Relaxed point defects in SnMgAg2O4 (C2/c)

Each is one defect in a periodic cell, named by the atoms that it adds and removes. Nearby atoms may have rearranged, and its site needn't be the most stable one. Unless it was free, the lattice is the bulk crystal's, which may come from another functional.

Pd in place of one Ag atom (Ag19Mg10O40PdSn10, charge +3), loosely relaxed in r2SCAN+rVV10:
80
Lattice="7.9802 3.1227 -5.1765 6.4948 -9.3681 0.0203 -3.524 3.1227 -10.4138" pbc="T T T"
Ag 7.399 -0.824 -14.26
Ag 7.33 2.265 -14.27
Mg 4.137 3.859 -14.267
O 9.404 -0.828 -13.653
O 9.437 -3.831 -13.609
O 4.615 0.751 -12.234
O 4.669 3.901 -12.228
O 4.693 -2.314 -12.118
Mg 3.363 2.371 -11.661
Ag 0.157 3.924 -11.722
Sn 9.903 -4.007 -11.597
Ag 6.683 -2.33 -11.612
Sn 3.385 -0.828 -11.624
Ag 6.618 0.791 -11.64
O 8.713 -2.371 -11.104
O 2.161 -2.341 -11.058
O 2.105 0.758 -11.085
O 8.591 0.811 -11.067
O 2.117 3.91 -11.067
O -2.631 2.353 -9.708
O 3.948 -3.93 -9.622
O 10.392 -3.874 -9.577
O 3.875 -0.726 -9.612
O 3.815 2.349 -9.606
Ag -0.537 2.035 -9.544
Sn 2.67 -5.411 -9.114
Mg 2.656 -2.379 -9.055
Sn 9.187 -2.227 -9.081
Sn 2.599 0.833 -9.065
Ag 5.82 2.382 -9.065
Mg 9.094 -5.482 -9.042
Ag 5.911 -3.877 -9.046
Ag 5.896 -0.777 -9.038
O 7.907 -3.842 -8.472
O 7.887 -0.801 -8.477
O 1.348 -0.717 -8.492
O 7.846 2.417 -8.508
O 1.289 2.407 -8.371
Pd 6.129 -6.011 -7.266
O 3.117 -2.312 -7.065
O 3.185 0.706 -7.075
O 3.273 -5.471 -6.985
O 9.545 -5.446 -6.973
O 9.693 -2.311 -7.042
Ag 11.605 -5.455 -6.461
Mg 1.887 -3.823 -6.475
Sn 8.486 -3.833 -6.474
Ag 5.098 -2.322 -6.487
Sn 1.873 -0.841 -6.475
Mg 8.394 -0.711 -6.466
Ag 5.187 0.738 -6.48
Ag -1.327 0.831 -6.484
Sn 8.361 2.298 -6.49
O 4.608 -5.157 -6.379
Mg 2.158 2.248 -6.423
O 13.633 -5.471 -5.877
O 7.122 -2.437 -5.886
O 0.684 0.822 -5.911
O 7.135 0.794 -5.873
O 2.425 -3.855 -4.476
O 8.847 -3.949 -4.463
O 8.88 -0.842 -4.455
O 2.391 -0.701 -4.463
O 8.902 -6.971 -4.439
Ag 4.42 -3.927 -3.922
Mg 1.131 -2.35 -3.888
Ag 4.409 -0.776 -3.882
Sn 1.148 0.867 -3.87
Ag 4.449 -6.992 -3.834
Ag 10.926 -6.988 -3.832
Sn 7.612 -2.297 -3.839
Mg 7.8 -5.493 -3.625
O 6.45 -6.962 -3.282
O 6.433 -3.922 -3.266
O 6.384 -0.787 -3.266
O 1.647 -2.304 -1.892
O 1.661 0.761 -1.86
Ag 3.664 -2.414 -1.448
Ag 3.724 -5.468 -1.254
Mg 6.931 -6.985 -1.231

Pd in place of one Ag atom (Ag19Mg10O40PdSn10, charge -1), relaxed in r2SCAN+rVV10:
80
Lattice="7.9802 3.1227 -5.1765 6.4948 -9.3681 0.0203 -3.524 3.1227 -10.4138" pbc="T T T"
Ag 7.338 -0.785 -14.276
Ag 7.303 2.375 -14.287
Mg 4.073 3.87 -14.293
O 9.32 -3.869 -13.702
O 9.318 -0.797 -13.69
O 4.581 -2.327 -12.277
O 4.586 0.754 -12.267
O 4.567 3.908 -12.289
Sn 9.845 -3.951 -11.674
Ag 6.559 -2.353 -11.68
Sn 3.332 -0.832 -11.7
Ag 6.596 0.803 -11.674
Mg 3.335 2.382 -11.7
Ag 0.105 3.895 -11.673
O 8.575 -2.373 -11.108
O 2.078 -2.321 -11.121
O 2.086 0.755 -11.126
O 8.576 0.798 -11.089
O 2.092 3.92 -11.112
O 3.816 -3.906 -9.7
O 3.838 -0.752 -9.674
O 3.849 2.328 -9.689
O -2.665 2.368 -9.697
O 10.329 -3.875 -9.65
Mg 9.094 -5.497 -9.077
Sn 2.604 -5.41 -9.09
Mg 2.577 -2.377 -9.104
Sn 9.083 -2.291 -9.08
Ag 5.848 -0.8 -9.069
Mg 9.083 0.742 -9.076
Sn 2.597 0.837 -9.1
Ag 5.832 2.361 -9.107
Ag 5.793 -3.951 -9.025
Ag -0.656 2.397 -9.012
O 7.846 -3.872 -8.509
O 7.832 -0.797 -8.489
O 1.337 -0.742 -8.531
O 1.369 2.328 -8.514
O 7.842 2.372 -8.503
O 3.1 -5.49 -7.071
O 9.59 -5.45 -7.059
O 9.589 -2.374 -7.052
O 3.073 -2.324 -7.097
O 3.106 0.746 -7.074
Pd 5.119 -5.467 -6.497
Ag 11.577 -5.456 -6.493
Sn 8.323 -3.964 -6.484
Mg 1.855 -3.87 -6.498
Ag 5.07 -2.454 -6.503
Sn 1.846 -0.833 -6.501
Mg 8.343 -0.75 -6.478
Ag 5.115 0.754 -6.482
Ag -1.409 0.89 -6.525
Sn 8.34 2.287 -6.475
Mg 1.836 2.379 -6.502
O 7.091 -5.458 -5.894
O 13.584 -5.498 -5.887
O 7.106 -2.365 -5.901
O 0.618 0.745 -5.917
O 7.095 0.788 -5.896
O 8.857 -7.038 -4.465
O 2.331 -3.912 -4.486
O 8.852 -3.877 -4.455
O 2.361 -0.758 -4.47
O 8.847 -0.79 -4.462
Ag 4.406 -6.972 -3.967
Ag 4.362 -3.963 -3.998
Ag 10.837 -7.02 -3.881
Mg 7.589 -5.502 -3.887
Sn 7.606 -2.291 -3.881
Ag 4.374 -0.811 -3.889
Sn 1.12 0.833 -3.897
O 6.376 -7.049 -3.282
O 6.364 -3.871 -3.304
O 6.354 -0.799 -3.3
O 1.606 -2.331 -1.886
O 1.621 0.743 -1.868
Mg 6.854 -6.992 -1.282
Ag 3.624 -5.459 -1.308
Ag 3.593 -2.343 -1.302

Pd in place of one Ag atom (Ag19Mg10O40PdSn10, atomic moments summing to 0.9 μB), loosely relaxed in r2SCAN+rVV10:
80
Lattice="7.9802 3.1227 -5.1765 6.4948 -9.3681 0.0203 -3.524 3.1227 -10.4138" pbc="T T T"
Ag 7.347 -0.784 -14.274
Ag 7.313 2.349 -14.29
Mg 4.085 3.868 -14.293
O 9.331 -3.87 -13.697
O 9.331 -0.799 -13.685
O 4.589 -2.328 -12.276
O 4.592 0.749 -12.268
O 4.592 3.918 -12.279
Sn 9.841 -3.956 -11.673
Ag 6.573 -2.347 -11.69
Sn 3.341 -0.834 -11.697
Ag 6.606 0.786 -11.674
Mg 3.345 2.377 -11.694
Ag 0.115 3.901 -11.689
O 8.59 -2.372 -11.102
O 2.092 -2.328 -11.114
O 2.092 0.749 -11.121
O 8.59 0.798 -11.088
O 2.098 3.918 -11.11
O 3.845 -3.915 -9.679
O 3.847 -0.752 -9.67
O 3.849 2.327 -9.679
O -2.644 2.374 -9.687
O 10.346 -3.871 -9.648
Mg 9.099 -5.5 -9.074
Sn 2.603 -5.412 -9.094
Ag 5.817 -3.932 -9.052
Mg 2.594 -2.378 -9.097
Sn 9.092 -2.291 -9.074
Ag 5.86 -0.787 -9.075
Mg 9.095 0.747 -9.075
Sn 2.601 0.833 -9.096
Ag 5.833 2.35 -9.097
Ag -0.641 2.374 -9.044
O 7.843 -3.876 -8.505
O 7.845 -0.795 -8.493
O 1.345 -0.748 -8.524
O 1.358 2.329 -8.51
O 7.846 2.377 -8.503
O 3.122 -5.497 -7.067
O 9.595 -5.453 -7.055
O 9.601 -2.374 -7.05
O 3.099 -2.33 -7.084
O 3.109 0.748 -7.072
Pd 5.124 -5.467 -6.492
Ag 11.583 -5.463 -6.477
Sn 8.345 -3.959 -6.481
Mg 1.859 -3.868 -6.497
Ag 5.082 -2.407 -6.495
Sn 1.857 -0.833 -6.499
Mg 8.351 -0.746 -6.479
Ag -1.401 0.843 -6.521
Ag 5.123 0.773 -6.479
Sn 8.353 2.292 -6.476
Mg 1.852 2.376 -6.499
O 7.081 -5.45 -5.905
O 13.598 -5.495 -5.884
O 7.1 -2.376 -5.904
O 0.612 0.752 -5.922
O 7.107 0.796 -5.893
O 8.855 -7.033 -4.466
O 2.357 -3.919 -4.484
O 8.855 -3.879 -4.456
O 8.856 -0.797 -4.463
O 2.368 -0.748 -4.473
Ag 4.361 -3.94 -3.958
Ag 4.397 -6.988 -3.931
Ag 10.841 -7.02 -3.879
Mg 7.604 -5.499 -3.88
Sn 7.609 -2.291 -3.878
Ag 4.38 -0.785 -3.882
Sn 1.12 0.836 -3.897
O 6.366 -7.04 -3.295
O 6.359 -3.875 -3.31
O 6.362 -0.796 -3.296
O 1.618 -2.327 -1.885
O 1.627 0.751 -1.871
Mg 6.866 -6.992 -1.28
Ag 3.634 -5.465 -1.288
Ag 3.602 -2.343 -1.3

Pd in place of one Ag atom (Ag19Mg10O40PdSn10, charge +2, atomic moments summing to 0.9 μB), loosely relaxed in r2SCAN+rVV10:
80
Lattice="7.9802 3.1227 -5.1765 6.4948 -9.3681 0.0203 -3.524 3.1227 -10.4138" pbc="T T T"
Ag 7.38 -0.823 -14.274
Ag 7.332 2.282 -14.277
Mg 4.138 3.86 -14.267
O 9.391 -0.831 -13.653
O 9.442 -3.831 -13.611
O 4.618 0.745 -12.237
O 4.665 3.903 -12.235
O 4.681 -2.315 -12.123
Mg 3.372 2.369 -11.666
Ag 0.164 3.915 -11.718
Sn 9.922 -3.991 -11.599
Ag 6.686 -2.328 -11.626
Sn 3.376 -0.823 -11.631
Ag 6.625 0.785 -11.646
O 8.72 -2.368 -11.101
O 2.138 -2.331 -11.071
O 2.102 0.763 -11.082
O 8.601 0.807 -11.066
O 2.133 3.914 -11.082
O -2.625 2.357 -9.705
O 3.916 -3.913 -9.641
O 10.413 -3.875 -9.589
O 3.872 -0.732 -9.619
O 3.822 2.343 -9.618
Ag -0.545 2.078 -9.469
Mg 9.118 -5.475 -9.053
Sn 2.672 -5.408 -9.109
Ag 5.9 -3.868 -9.107
Mg 2.636 -2.374 -9.062
Sn 9.189 -2.246 -9.063
Sn 2.607 0.835 -9.066
Ag 5.831 2.366 -9.066
Ag 5.898 -0.775 -9.044
O 7.906 -3.84 -8.543
O 7.889 -0.8 -8.479
O 1.349 -0.711 -8.494
O 7.859 2.404 -8.502
O 1.306 2.423 -8.369
Pd 6.217 -5.903 -7.187
O 3.11 -2.312 -7.072
O 3.187 0.705 -7.077
O 3.301 -5.468 -6.993
O 9.568 -5.447 -6.994
O 9.643 -2.372 -7.027
Ag 11.603 -5.438 -6.455
Sn 8.368 -3.9 -6.51
Mg 1.896 -3.832 -6.47
Ag 5.09 -2.323 -6.483
Sn 1.876 -0.838 -6.471
Mg 8.389 -0.739 -6.463
Ag 5.19 0.738 -6.477
Ag -1.324 0.826 -6.5
Sn 8.365 2.287 -6.485
Mg 2.162 2.258 -6.421
O 4.631 -5.101 -6.318
O 13.632 -5.48 -5.877
O 7.104 -2.405 -5.88
O 0.692 0.81 -5.905
O 7.143 0.787 -5.868
O 8.831 -3.951 -4.484
O 2.42 -3.868 -4.463
O 2.4 -0.718 -4.457
O 8.903 -6.976 -4.433
O 8.88 -0.837 -4.449
Ag 4.415 -3.917 -3.895
Mg 1.135 -2.358 -3.883
Ag 4.418 -0.778 -3.878
Sn 1.156 0.851 -3.87
Ag 4.455 -7.001 -3.835
Ag 10.929 -6.985 -3.827
Sn 7.62 -2.305 -3.845
Mg 7.789 -5.493 -3.636
O 6.455 -6.98 -3.282
O 6.428 -3.92 -3.265
O 6.395 -0.793 -3.266
O 1.646 -2.322 -1.882
O 1.663 0.755 -1.855
Ag 3.654 -2.401 -1.405
Ag 3.682 -5.48 -1.255
Mg 6.915 -6.987 -1.238

Pd in place of one Ag atom (Ag39Mg20O80PdSn20, charge +1), relaxed in r2SCAN+rVV10:
160
Lattice="1.4854 -12.4908 -5.1968 -11.5042 -6.2454 -5.2373 9.4656 3.1227 -10.3732" pbc="T T T"
Sn -0.914 -14.778 -19.508
O -0.357 -14.867 -17.471
O -0.412 -11.7 -17.493
O 6.073 -11.746 -17.464
O -0.417 -8.62 -17.48
Mg -1.659 -13.229 -16.907
Ag 1.56 -11.77 -16.908
Sn -1.668 -10.201 -16.908
Mg 4.828 -10.11 -16.893
Ag 1.598 -8.598 -16.892
Mg -1.668 -6.988 -16.907
O -2.896 -14.859 -16.347
O -2.911 -11.699 -16.323
O 3.567 -11.749 -16.322
O 3.578 -8.577 -16.304
O -1.145 -13.287 -14.901
O 5.334 -10.173 -14.88
O -1.157 -10.115 -14.884
O -1.16 -7.037 -14.891
O 5.336 -6.996 -14.863
O -1.148 -3.869 -14.873
Ag 0.843 -13.31 -14.376
Ag -5.67 -16.391 -14.334
Sn -2.406 -14.776 -14.313
Mg -2.406 -11.742 -14.311
Sn 4.082 -11.66 -14.293
Ag 7.324 -10.152 -14.297
Ag 0.852 -10.146 -14.292
Mg 4.086 -8.627 -14.294
Sn -2.415 -8.53 -14.308
Ag 0.819 -7.023 -14.31
Ag 7.355 -7.029 -14.267
Mg -2.41 -5.5 -14.309
Sn 4.084 -5.412 -14.292
Ag 0.84 -3.868 -14.234
O -3.651 -13.285 -13.733
O 2.832 -10.168 -13.712
O -3.664 -10.116 -13.74
O 9.345 -7.05 -13.674
O -3.662 -7.032 -13.722
O 2.829 -6.993 -13.721
O -3.648 -3.857 -13.726
O 2.824 -3.915 -13.703
O -1.897 -14.864 -12.289
O -1.9 -11.695 -12.302
O 4.592 -11.749 -12.273
O -1.902 -8.615 -12.286
O 4.593 -8.574 -12.282
O 4.588 -5.493 -12.267
O -1.893 -5.444 -12.295
O 4.565 -2.332 -12.266
Ag -6.416 -14.835 -11.729
Mg -3.15 -13.232 -11.716
Ag -6.384 -11.707 -11.718
Ag 0.081 -11.717 -11.721
Sn -3.152 -10.204 -11.713
Mg 3.342 -10.113 -11.696
Ag -6.42 -8.591 -11.729
Ag 0.11 -8.578 -11.694
Ag 6.582 -8.586 -11.7
Sn 3.341 -7.083 -11.697
Mg -3.151 -6.991 -11.71
Ag 6.607 -5.466 -11.673
Ag 0.082 -5.405 -11.714
Sn -3.145 -3.958 -11.709
Mg 3.33 -3.875 -11.698
Pd 0.114 -2.344 -11.709
Ag 6.56 -2.347 -11.685
Sn 3.334 -0.831 -11.698
Ag 6.606 0.775 -11.674
O -4.401 -14.865 -11.144
O -4.401 -11.698 -11.13
O 2.093 -11.744 -11.124
O -4.403 -8.618 -11.139
O 2.092 -8.571 -11.11
O 2.085 -5.489 -11.124
O -4.395 -5.446 -11.126
O 8.583 -2.372 -11.097
O 2.026 -2.325 -11.135
O 8.589 0.803 -11.08
O -9.128 -16.408 -9.712
O -2.645 -13.285 -9.702
O -9.138 -13.241 -9.707
O 3.851 -10.162 -9.684
O -2.643 -10.116 -9.688
O -2.641 -7.037 -9.7
O 3.849 -6.987 -9.672
O -2.631 -3.869 -9.69
O 3.83 -3.9 -9.693
O 3.832 -0.77 -9.68
Ag -0.613 -3.868 -9.152
Ag -7.171 -16.418 -9.083
Sn -3.895 -14.775 -9.12
Ag -7.128 -13.268 -9.116
Ag -0.662 -13.27 -9.116
Mg -3.895 -11.745 -9.116
Sn 2.601 -11.652 -9.096
Ag -7.16 -10.147 -9.132
Ag -0.629 -10.146 -9.098
Mg 2.601 -8.623 -9.097
Sn -3.894 -8.532 -9.113
Ag -7.126 -7.025 -9.115
Ag -0.663 -7.025 -9.114
Ag 5.867 -7.02 -9.08
Mg -3.892 -5.505 -9.111
Sn 2.599 -5.407 -9.098
Ag 5.821 -3.893 -9.1
Mg 2.588 -2.379 -9.089
Ag 5.853 -0.78 -9.07
O -5.149 -13.29 -8.531
O 1.353 -10.162 -8.509
O -5.146 -10.118 -8.541
O -5.144 -7.039 -8.528
O 1.348 -6.99 -8.525
O -5.138 -3.871 -8.547
O 1.341 -3.912 -8.518
O 1.341 -0.757 -8.532
O -3.386 -11.698 -7.103
O 3.113 -11.74 -7.065
O -9.881 -8.572 -7.117
O -3.388 -8.618 -7.086
O 3.108 -8.57 -7.083
O 3.103 -5.49 -7.076
O -3.388 -5.449 -7.1
O 3.101 -2.329 -7.085
Ag -1.401 -11.709 -6.519
Sn -4.637 -10.206 -6.518
Mg 1.863 -10.109 -6.499
Ag -7.902 -8.584 -6.527
Ag -1.373 -8.593 -6.493
Sn 1.856 -7.08 -6.496
Mg -4.638 -6.99 -6.515
Ag -7.869 -5.464 -6.513
Ag -1.405 -5.465 -6.519
Sn -4.637 -3.96 -6.516
Mg 1.854 -3.867 -6.495
Ag -1.374 -2.348 -6.503
Sn 1.854 -0.838 -6.497
Ag 5.123 0.784 -6.476
O 0.616 -11.738 -5.917
O -5.89 -8.619 -5.94
O 0.613 -8.578 -5.906
O -5.893 -5.451 -5.929
O 0.607 -5.496 -5.924
O 0.601 -2.329 -5.914
O -4.139 -7.037 -4.497
O -4.137 -3.874 -4.486
O 2.362 -3.916 -4.484
O 2.363 -0.751 -4.472
Mg 1.115 -8.622 -3.897
Ag -2.152 -7.027 -3.912
Mg -5.384 -5.502 -3.917
Sn 1.114 -5.409 -3.896
Ag -2.12 -3.903 -3.895
Mg 1.113 -2.38 -3.895
O -0.134 -6.998 -3.322
O -6.643 -3.876 -3.345
O -0.137 -3.917 -3.309
O -0.134 -0.747 -3.322
Sn 0.377 -0.835 -1.298
